Relaxed crystal structures

AlO(OH) (Pmn21), relaxed in HSE06+D3:
{"group": "Pmn2_1", "cell": {"a": 2.811, "b": 4.192, "c": 4.674}, "sites": [["Al", "2a", 0, 0.275, 0], ["O", "2a", 0, 0.4981, 0.3423], ["O", "2a", 0, 0.0007, 0.6459], ["H", "2a", 0, 0.1962, 0.5173]]}

MgSiO2(OH)2 (Pm), relaxed in HSE06+D3:
{"group": "Pm", "cell": {"a": 4.721, "b": 2.796, "c": 4.272, "beta": 87.11}, "sites": [["Mg", "1a", 0, 0, 0.015], ["Si", "1b", 0.4996, 0.5, 0.4686], ["O", "1a", 0.3679, 0, 0.2571], ["O", "1a", 0.6227, 0, 0.728], ["O", "1b", 0.8181, 0.5, 0.2768], ["O", "1b", 0.1734, 0.5, 0.7077], ["H", "1a", 0.5121, 0, 0.9378], ["H", "1b", 0.0271, 0.5, 0.5404]]}

LiOH·H2O (C2/m), relaxed in HSE06+D3:
{"group": "C2/m", "cell": {"a": 7.321, "b": 8.18, "c": 3.128, "beta": 110.34}, "sites": [["Li", "4h", 0, 0.3475, 0.5], ["O", "4i", 0.2852, 0, 0.3902], ["O", "4g", 0, 0.2068, 0], ["H", "4i", 0.2658, 0, 0.6792], ["H", "8j", 0.1129, 0.1319, 0.1402]]}

KOH·H2O (P21), relaxed in HSE06+D3:
{"group": "P2_1", "cell": {"a": 6.971, "b": 4.005, "c": 4.373, "beta": 87.41}, "sites": [["K", "2a", 0.2597, 0.5, 0.5013], ["O", "2a", 0.0936, 1.0089, 0.1435], ["O", "2a", 0.3998, 0.0032, 0.8557], ["H", "2a", 0.2367, 0.0054, 0.0105], ["H", "2a", 0.0229, 0.1854, 0.0408], ["H", "2a", 0.4729, 0.8325, 0.9606]]}

KO2H3 (P21/c), relaxed in HSE06+D3:
{"group": "P2_1/c", "cell": {"a": 4.376, "b": 4, "c": 6.948, "beta": 87.42}, "sites": [["K", "2d", 0.5, 0.5, 0], ["H", "2a", 0, 0, 0], ["O", "4e", 0.1433, 0.0028, 0.8474], ["H", "4e", 0.0402, 0.1765, 0.7749]]}

NaOH·H2O (P21), relaxed in HSE06+D3:
{"group": "P2_1", "cell": {"a": 6.148, "b": 3.697, "c": 4.407, "beta": 83.41}, "sites": [["Na", "2a", 0.2775, 0.5, 0.5428], ["O", "2a", 0.0875, 0.1658, 0.1936], ["O", "2a", 0.4006, -0.002, 0.8141], ["H", "2a", 0.2244, 0.0926, 0.0367], ["H", "2a", 0.0222, 0.3603, 0.0869], ["H", "2a", 0.4718, 0.8312, 0.9423]]}

RbOH·H2O (P21), relaxed in HSE06+D3:
{"group": "P2_1", "cell": {"a": 7.371, "b": 4.174, "c": 4.37, "beta": 87.01}, "sites": [["Rb", "2a", 0.264, 0.5, 0.497], ["O", "2a", 0.0893, 0.9892, 0.1228], ["O", "2a", 0.396, 0.0219, 0.8849], ["H", "2a", 0.2281, 0.0017, 0.0157], ["H", "2a", 0.0239, 0.1676, 0.0321], ["H", "2a", 0.4676, 0.8512, 0.9727]]}

AlO(OH) (R3m), relaxed in HSE06+D3:
{"group": "R3m", "cell": {"a": 2.833, "c": 13.244}, "sites": [["Al", "3a", 0, 0, 0.994], ["O", "3a", 0, 0, 0.4059], ["O", "3a", 0, 0, 0.5946], ["H", "3a", 0, 0, 0.4834]]}

MgPtO2(OH)2 (Pm), relaxed in HSE06+D3:
{"group": "Pm", "cell": {"a": 5.005, "b": 3.064, "c": 4.296, "beta": 88.71}, "sites": [["Mg", "1a", 0, 0, 0.02], ["Pt", "1b", 0.5001, 0.5, 0.4905], ["O", "1a", 0.372, 0, 0.2387], ["O", "1a", 0.6326, 0, 0.749], ["O", "1b", 0.8454, 0.5, 0.2633], ["O", "1b", 0.1458, 0.5, 0.7301], ["H", "1a", 0.519, 0, 0.9574], ["H", "1b", 0.0198, 0.5, 0.5457]]}

MgPdO2(OH)2 (Pm), relaxed in HSE06+D3:
{"group": "Pm", "cell": {"a": 4.977, "b": 3.019, "c": 4.309, "beta": 88.46}, "sites": [["Mg", "1a", 0, 0, 0.02], ["Pd", "1b", 0.5016, 0.5, 0.4911], ["O", "1a", 0.3727, 0, 0.2414], ["O", "1a", 0.6351, 0, 0.7491], ["O", "1b", 0.8439, 0.5, 0.267], ["O", "1b", 0.1488, 0.5, 0.7325], ["H", "1a", 0.5197, 0, 0.9546], ["H", "1b", 0.023, 0.5, 0.55]]}
